Relaxed point defects in CeMgZr3N6 (R3m)

Each is one defect in a periodic cell, named by the atoms that it adds and removes. Nearby atoms may have rearranged, and its site needn't be the most stable one. Unless it was free, the lattice is the bulk crystal's, which may come from another functional.

One N vacancy (Ce9Mg9N53Zr27, net moment 1 μB), relaxed in r2SCAN:
98
Lattice="11.0459 0 0 -16.5689 -9.566 0 -1.841 -1.0629 -13.4008" pbc="T T T"
Ce -7.439 -4.295 -13.373
Ce -12.889 -7.441 -13.3
Ce -9.198 -7.441 -13.297
Ce -5.521 -7.441 -13.322
Ce 0.003 -4.245 -13.297
Ce -1.839 -1.062 -13.329
Ce 1.842 -1.061 -13.322
N -16.569 -9.566 -12.352
N -12.861 -9.579 -12.354
N -9.223 -9.575 -12.355
N -11.045 -6.377 -12.351
N -3.681 -6.349 -12.354
N -1.858 -3.2 -12.355
N -7.36 -6.36 -12.347
N 1.858 -3.194 -12.347
Zr -16.572 -9.568 -10.297
Zr -12.881 -9.574 -10.299
Zr -9.202 -9.568 -10.3
Zr -11.05 -6.38 -10.289
Zr -7.35 -6.382 -10.291
Zr -3.686 -6.368 -10.299
Zr -1.841 -3.185 -10.3
Zr 1.844 -3.174 -10.291
N -12.916 -7.457 -10.126
N -5.496 -7.451 -10.115
N -9.199 -7.418 -10.123
N 0.022 -4.258 -10.123
N -7.352 -4.245 -10.125
N -3.717 -4.202 -10.115
N -1.865 -1.077 -10.115
N 5.549 -1.118 -10.115
N 1.845 -1.034 -10.115
Zr -5.529 -3.192 -9.949
Mg -12.892 -7.443 -7.97
Mg -9.203 -7.439 -7.971
Mg -5.515 -7.445 -7.965
Mg 0.002 -4.251 -7.971
Mg -1.84 -1.063 -7.967
Mg 1.841 -1.053 -7.965
Mg -7.421 -4.284 -7.924
Mg -3.626 -4.278 -7.923
N -5.528 -3.191 -7.857
Mg 5.528 -1.001 -7.923
N -16.574 -9.569 -7.814
N -12.879 -9.565 -7.816
N -9.202 -9.558 -7.815
N -11.05 -6.38 -7.827
N -7.36 -6.382 -7.823
N -3.677 -6.372 -7.816
N -1.833 -3.19 -7.815
N 1.839 -3.183 -7.823
Zr -11.048 -6.379 -5.758
Zr -16.568 -9.566 -5.748
Zr -12.892 -9.562 -5.742
Zr -9.195 -9.563 -5.745
Zr -7.357 -6.387 -5.748
Zr -3.681 -6.384 -5.742
Zr -5.521 -3.188 -5.694
Zr -1.833 -3.181 -5.745
Zr 1.836 -3.178 -5.748
N -7.355 -4.246 -5.557
N -3.688 -4.242 -5.551
N 5.528 -1.073 -5.551
N -12.888 -7.441 -5.53
N -9.202 -7.44 -5.529
N -5.519 -7.442 -5.53
N 0.002 -4.25 -5.529
N -1.841 -1.063 -5.519
N 1.841 -1.058 -5.53
N -12.877 -9.567 -3.356
N -9.208 -9.559 -3.352
N -11.041 -6.375 -3.374
N -7.367 -6.369 -3.377
N -3.678 -6.368 -3.356
N -5.526 -3.19 -3.397
N -1.837 -3.195 -3.352
N 1.847 -3.195 -3.377
N -16.57 -9.567 -3.347
Zr -9.205 -7.432 -3.054
Zr 0.007 -4.256 -3.054
Zr -12.881 -7.437 -3.024
Zr -5.523 -7.437 -3.022
Zr -7.368 -4.254 -3.043
Zr -3.678 -4.251 -3.021
Zr -1.84 -1.062 -3.029
Zr 1.844 -1.064 -3.022
Zr 5.525 -1.06 -3.021
N -12.878 -7.435 -1.008
N -9.202 -7.45 -1.021
N -5.529 -7.431 -1.009
N -7.337 -4.236 -1.019
N -3.69 -4.202 -1.002
N -0.007 -4.244 -1.021
N -1.878 -1.084 -1.001
N 1.846 -1.072 -1.009
N 5.562 -1.095 -1.002
Ce -9.201 -9.471 -0.015
Ce -1.757 -3.233 -0.015
